Relaxed point defects in TaMoO4 (Cmmm)

Each is one defect in a periodic cell, named by the atoms that it adds and removes. Nearby atoms may have rearranged, and its site needn't be the most stable one. Unless it was free, the lattice is the bulk crystal's, which may come from another functional.

One Mo vacancy (Mo15O64Ta16), relaxed in r2SCAN+U:
95
Lattice="-6.8311 -6.7491 -6.2435 0 -13.4981 -12.4869 13.6622 0 12.4869" pbc="T T T"
O -3.415 -18.792 -15.374
O -4.698 -16.844 -14.038
O -2.134 -16.844 -14.037
Ta -3.417 -16.88 -12.557
O -3.416 -14.939 -12.45
Ta 0.038 -13.498 -12.344
Mo -0.002 -16.869 -10.946
Mo -3.416 -13.498 -10.912
O -1.299 -13.498 -10.911
O 1.233 -13.498 -10.891
O 0.007 -15.456 -9.387
O -3.415 -12.046 -9.364
O 0.007 -11.54 -9.387
O 3.416 -18.804 -9.335
Ta 0.073 -13.498 -9.319
O 3.416 -14.953 -9.13
Mo 3.415 -13.498 -7.879
O 2.133 -16.901 -7.795
O 4.697 -16.901 -7.793
O -1.27 -13.498 -7.798
O 1.294 -13.498 -7.776
O -4.691 -10.159 -7.819
O -2.14 -10.159 -7.819
Mo -0.004 -10.122 -7.822
O -3.416 -8.18 -6.527
Ta 3.414 -16.865 -6.314
O 3.415 -14.863 -6.293
O 3.415 -12.134 -6.293
O -0.015 -11.542 -6.268
Ta -3.417 -10.179 -6.303
O -0.015 -8.697 -6.281
Ta 6.858 -13.498 -6.177
Ta -0.037 -6.749 -6.101
Mo 6.829 -16.877 -4.703
Mo 3.415 -13.498 -4.664
O 5.556 -13.498 -4.691
O 8.108 -13.498 -4.652
O 2.145 -10.183 -4.683
O 4.686 -10.183 -4.684
Mo 0.003 -10.12 -4.703
O 1.299 -6.749 -4.668
O -1.233 -6.749 -4.649
O 6.811 -15.45 -3.155
O 6.811 -11.546 -3.155
Ta 3.417 -10.143 -3.177
O 10.247 -14.941 -3.092
O -0.008 -8.707 -3.144
O 3.416 -8.202 -3.121
Ta -0.074 -6.749 -3.076
O -0.008 -4.791 -3.144
Ta 6.823 -13.498 -3.031
O 3.416 -12.152 -3.004
O 8.095 -13.498 -1.571
O 2.14 -10.088 -1.576
O 4.691 -10.088 -1.575
Mo 6.827 -10.125 -1.579
O 1.27 -6.749 -1.557
Mo 3.416 -6.749 -1.587
Mo 0.004 -3.373 -1.579
O 5.489 -13.498 -1.541
Mo 10.247 -13.498 -1.542
O -1.294 -6.749 -1.533
Ta 3.414 -10.068 -0.059
O 10.246 -12.058 0.037
O 6.816 -11.551 -0.038
O 6.816 -8.706 -0.025
O 3.415 -8.151 0.009
O 3.415 -5.347 0.009
O 0.016 -4.793 -0.025
O 0.016 -1.947 -0.037
Ta 6.805 -6.749 0.067
Mo 6.834 -10.128 1.541
O 2.152 -3.321 1.529
O 4.68 -3.321 1.528
O 8.976 -10.065 1.56
O 11.517 -10.064 1.559
Mo 3.416 -6.749 1.611
O 5.554 -6.749 1.591
O 8.107 -6.749 1.555
Ta 10.248 -10.104 3.067
O 6.849 -8.701 3.089
O 6.849 -4.797 3.089
Ta 3.417 -3.332 3.063
O 10.247 -8.095 3.24
Ta 6.838 -6.749 3.213
O 5.567 -6.749 4.674
O 8.173 -6.749 4.703
Mo 6.835 -3.376 4.665
Mo 10.247 -6.749 4.843
O 10.246 -5.318 5.96
O 6.847 -4.802 6.206
O 6.847 -1.956 6.218
O 8.983 -3.428 7.772
O 11.511 -3.428 7.771
Ta 10.248 -3.418 9.307
